Relaxed surfaces of Fe2Co (P-3m1)

Miller indices refer to the conventional cell with roughly a = 4.0 Å, c = 4.9 Å. A slab's termination, or an adsorbate's site, needn't be the most stable one. Unless it was free, the lattice is the bulk crystal's, which may come from another functional.

A (10-12) slab (10 Co and 20 Fe atoms, net moment 71.7 μB), relaxed in RPBE:
30
Lattice="4.0652 0 0 0 8.6244 0 0 0 22.2769" pbc="T T F"
Fe 0 2.884 7.037
Fe 2.033 1.417 7.093
Fe 2.033 4.343 7.095
Fe 2.033 7.186 7.067
Co 0 0.001 7.169
Co 0 5.753 7.168
Fe 2.033 0.001 9.106
Fe 0 1.448 9.097
Co 2.033 2.877 9.088
Fe 0 4.307 9.091
Co 2.033 5.755 9.105
Fe 0 7.187 9.109
Co 0 0.007 11.144
Fe 2.033 1.439 11.138
Co 0 2.872 11.133
Fe 2.033 4.313 11.132
Fe 0 5.752 11.138
Fe 2.033 7.19 11.145
Co 2.033 0.001 13.189
Fe 0 1.431 13.18
Fe 2.033 2.878 13.171
Fe 0 4.316 13.168
Co 2.033 5.748 13.172
Fe 0 7.196 13.185
Co 0 2.878 15.108
Co 0 5.75 15.109
Fe 2.033 1.462 15.184
Fe 2.033 4.317 15.21
Fe 2.033 7.16 15.182
Fe 0 8.619 15.24

A (10-12) slab with H added as an adsorbate (20 Co, 40 Fe and 1 H atoms, net moment 142.8 μB), relaxed in RPBE with the first 36 atoms held:
61
Lattice="8.1305 0 0 0 8.6244 0 0 0 22.2769" pbc="T T F"
Fe 2.033 1.417 5.843
Fe 6.098 1.417 5.843
Fe 0 2.884 5.787
Fe 4.065 2.884 5.787
Fe 2.033 4.343 5.845
Fe 6.098 4.343 5.845
Fe 2.033 7.186 5.817
Fe 6.098 7.186 5.817
Co 0 0.001 5.919
Co 4.065 0.001 5.919
Co 0 5.753 5.918
Co 4.065 5.753 5.918
Fe 0 1.448 7.847
Fe 4.065 1.448 7.847
Co 2.033 2.877 7.838
Co 6.098 2.877 7.838
Fe 0 4.307 7.841
Fe 4.065 4.307 7.841
Fe 2.033 0.001 7.856
Fe 6.098 0.001 7.856
Co 2.033 5.755 7.855
Co 6.098 5.755 7.855
Fe 0 7.187 7.859
Fe 4.065 7.187 7.859
Co 0 0.007 9.894
Co 4.065 0.007 9.894
Fe 2.033 1.439 9.888
Fe 6.098 1.439 9.888
Co 0 2.872 9.883
Co 4.065 2.872 9.883
Fe 2.033 4.313 9.882
Fe 6.098 4.313 9.882
Fe 0 5.752 9.888
Fe 4.065 5.752 9.888
Fe 2.033 7.19 9.895
Fe 6.098 7.19 9.895
Co 2.036 0.001 11.928
Co 6.099 0.001 11.942
Fe 0 1.43 11.928
Fe 4.065 1.431 11.931
Fe 2.034 2.873 11.929
Fe 6.098 2.878 11.919
Fe 0.003 4.316 11.918
Fe 4.064 4.317 11.919
Co 6.098 5.748 11.919
Co 2.034 5.755 11.928
Fe 0 7.196 11.932
Fe 4.065 7.195 11.936
Fe 6.101 1.467 13.931
Co 4.064 2.878 13.856
Co 8.127 2.881 13.854
Co 8.126 5.747 13.853
Co 4.064 5.751 13.856
Fe 6.101 7.16 13.928
Fe 0.011 0.001 13.985
Fe 2.033 1.461 13.957
Fe 2.035 4.316 13.962
Fe 6.097 4.317 13.96
Fe 2.034 7.168 13.956
Fe 4.087 8.623 13.988
H 1.53 0.001 14.94

A (10-12) slab with H added as an adsorbate (20 Co, 40 Fe and 1 H atoms, net moment 142.9 μB), relaxed in RPBE with the first 36 atoms held:
61
Lattice="8.1305 0 0 0 8.6244 0 0 0 22.2769" pbc="T T F"
Fe 2.033 1.417 5.843
Fe 6.098 1.417 5.843
Fe 0 2.884 5.787
Fe 4.065 2.884 5.787
Fe 2.033 4.343 5.845
Fe 6.098 4.343 5.845
Fe 2.033 7.186 5.817
Fe 6.098 7.186 5.817
Co 0 0.001 5.919
Co 4.065 0.001 5.919
Co 0 5.753 5.918
Co 4.065 5.753 5.918
Fe 0 1.448 7.847
Fe 4.065 1.448 7.847
Co 2.033 2.877 7.838
Co 6.098 2.877 7.838
Fe 0 4.307 7.841
Fe 4.065 4.307 7.841
Fe 2.033 0.001 7.856
Fe 6.098 0.001 7.856
Co 2.033 5.755 7.855
Co 6.098 5.755 7.855
Fe 0 7.187 7.859
Fe 4.065 7.187 7.859
Co 0 0.007 9.894
Co 4.065 0.007 9.894
Fe 2.033 1.439 9.888
Fe 6.098 1.439 9.888
Co 0 2.872 9.883
Co 4.065 2.872 9.883
Fe 2.033 4.313 9.882
Fe 6.098 4.313 9.882
Fe 0 5.752 9.888
Fe 4.065 5.752 9.888
Fe 2.033 7.19 9.895
Fe 6.098 7.19 9.895
Co 2.034 0 11.938
Fe 4.063 1.431 11.93
Fe 8.129 1.432 11.913
Fe 2.034 2.876 11.921
Fe 6.097 2.876 11.921
Fe 4.066 4.317 11.917
Fe 8.129 4.311 11.927
Co 2.03 5.748 11.921
Co 6.101 5.749 11.921
Fe 0 7.199 11.942
Fe 4.065 7.193 11.935
Co 6.098 8.623 11.939
Fe 2.039 1.455 13.95
Fe 6.075 1.456 13.936
Co 4.064 2.881 13.853
Co 8.127 2.867 13.878
Co 4.069 5.748 13.859
Co 8.128 5.753 13.857
Fe 2.035 7.158 13.935
Fe 6.101 7.159 13.936
Fe 0.011 0.011 13.989
Fe 2.039 4.322 13.959
Fe 6.1 4.312 13.958
Fe 4.065 8.619 13.982
H 0.501 1.491 14.909

A (10-12) slab with N added as an adsorbate (20 Co, 40 Fe and 1 N atoms, net moment 141.7 μB), relaxed in RPBE with the first 36 atoms held:
61
Lattice="8.1305 0 0 0 8.6244 0 0 0 22.2769" pbc="T T F"
Fe 2.033 1.417 5.843
Fe 6.098 1.417 5.843
Fe 0 2.884 5.787
Fe 4.065 2.884 5.787
Fe 2.033 4.343 5.845
Fe 6.098 4.343 5.845
Fe 2.033 7.186 5.817
Fe 6.098 7.186 5.817
Co 0 0.001 5.919
Co 4.065 0.001 5.919
Co 0 5.753 5.918
Co 4.065 5.753 5.918
Fe 0 1.448 7.847
Fe 4.065 1.448 7.847
Co 2.033 2.877 7.838
Co 6.098 2.877 7.838
Fe 0 4.307 7.841
Fe 4.065 4.307 7.841
Fe 2.033 0.001 7.856
Fe 6.098 0.001 7.856
Co 2.033 5.755 7.855
Co 6.098 5.755 7.855
Fe 0 7.187 7.859
Fe 4.065 7.187 7.859
Co 0 0.007 9.894
Co 4.065 0.007 9.894
Fe 2.033 1.439 9.888
Fe 6.098 1.439 9.888
Co 0 2.872 9.883
Co 4.065 2.872 9.883
Fe 2.033 4.313 9.882
Fe 6.098 4.313 9.882
Fe 0 5.752 9.888
Fe 4.065 5.752 9.888
Fe 2.033 7.19 9.895
Fe 6.098 7.19 9.895
Co 2.027 0 11.9
Fe 0.003 1.43 11.947
Fe 4.051 1.428 11.944
Fe 2.027 2.897 11.898
Fe 6.093 2.864 11.921
Fe 4.074 4.316 11.91
Fe 8.111 4.316 11.913
Co 2.027 5.725 11.894
Co 6.093 5.76 11.923
Fe 0.004 7.195 11.951
Fe 4.051 7.196 11.95
Co 6.093 8.623 11.951
Co 4.086 2.889 13.847
Co 4.087 5.734 13.846
Co 8.091 5.734 13.85
Co 8.092 2.891 13.852
Fe 2.024 4.311 13.94
Fe 0.107 -0.001 14.046
Fe 6.09 1.406 13.952
Fe 2.023 1.64 13.961
Fe 6.089 4.313 13.962
Fe 2.024 6.983 13.951
Fe 6.09 7.218 13.95
Fe 3.945 8.622 14.046
N 2.036 8.619 14.726

A (10-12) slab (20 Co and 40 Fe atoms, net moment 143.1 μB), relaxed in RPBE with the first 36 atoms held:
60
Lattice="8.1305 0 0 0 8.6244 0 0 0 22.2769" pbc="T T F"
Fe 2.033 1.417 5.843
Fe 6.098 1.417 5.843
Fe 0 2.884 5.787
Fe 4.065 2.884 5.787
Fe 2.033 4.343 5.845
Fe 6.098 4.343 5.845
Fe 2.033 7.186 5.817
Fe 6.098 7.186 5.817
Co 0 0.001 5.919
Co 4.065 0.001 5.919
Co 0 5.753 5.918
Co 4.065 5.753 5.918
Fe 0 1.448 7.847
Fe 4.065 1.448 7.847
Co 2.033 2.877 7.838
Co 6.098 2.877 7.838
Fe 0 4.307 7.841
Fe 4.065 4.307 7.841
Fe 2.033 0.001 7.856
Fe 6.098 0.001 7.856
Co 2.033 5.755 7.855
Co 6.098 5.755 7.855
Fe 0 7.187 7.859
Fe 4.065 7.187 7.859
Co 0 0.007 9.894
Co 4.065 0.007 9.894
Fe 2.033 1.439 9.888
Fe 6.098 1.439 9.888
Co 0 2.872 9.883
Co 4.065 2.872 9.883
Fe 2.033 4.313 9.882
Fe 6.098 4.313 9.882
Fe 0 5.752 9.888
Fe 4.065 5.752 9.888
Fe 2.033 7.19 9.895
Fe 6.098 7.19 9.895
Co 2.033 0 11.94
Co 6.098 0 11.939
Fe 0 1.431 11.93
Fe 4.066 1.431 11.93
Fe 2.033 2.878 11.92
Fe 6.098 2.878 11.92
Fe 0 4.317 11.918
Fe 4.066 4.317 11.918
Co 2.033 5.749 11.921
Co 6.098 5.749 11.921
Fe 0 7.196 11.935
Fe 4.065 7.196 11.935
Fe 2.033 1.463 13.935
Fe 6.098 1.461 13.935
Co 0 2.879 13.855
Co 4.065 2.879 13.855
Co 0 5.75 13.857
Co 4.065 5.75 13.857
Fe 2.033 7.16 13.934
Fe 6.098 7.161 13.933
Fe 2.033 4.316 13.96
Fe 6.098 4.316 13.961
Fe 0 8.62 13.991
Fe 4.065 8.62 13.991
